Relaxed crystal structures

Zn2Ni3O8 (P4332), relaxed in r2SCAN+U:
{"group": "P4_332", "cell": {"a": 8.037}, "sites": [["Zn", "8c", 0.0101, 0.0101, 0.0101], ["Ni", "12d", 0.125, 0.3824, 0.8676], ["O", "8c", 0.3828, 0.3828, 0.3828], ["O", "24e", 0.1558, 0.8549, 0.1164]]}
